Relaxed crystal structures

IrAsS (Pca21), relaxed in r2SCAN:
{"group": "Pca2_1", "cell": {"a": 5.811, "b": 5.815, "c": 5.807}, "sites": [["Ir", "4a", 0.0015, 0.2459, 0], ["As", "4a", 0.1167, 0.6336, 0.1162], ["S", "4a", 0.1129, 0.1355, 0.3871]]}

RhAsSe (Pca21), relaxed in r2SCAN:
{"group": "Pca2_1", "cell": {"a": 5.966, "b": 5.989, "c": 5.956}, "sites": [["Rh", "4a", 0.9934, 0.2571, 0], ["As", "4a", 0.1186, 0.6272, 0.1213], ["Se", "4a", 0.1165, 0.1361, 0.3868]]}

RhAsS (F-43m), relaxed in r2SCAN:
{"group": "F-43m", "cell": {"a": 5.893}, "sites": [["Rh", "4c", 0.25, 0.25, 0.25], ["As", "4a", 0, 0, 0], ["S", "4b", 0.5, 0.5, 0.5]]}
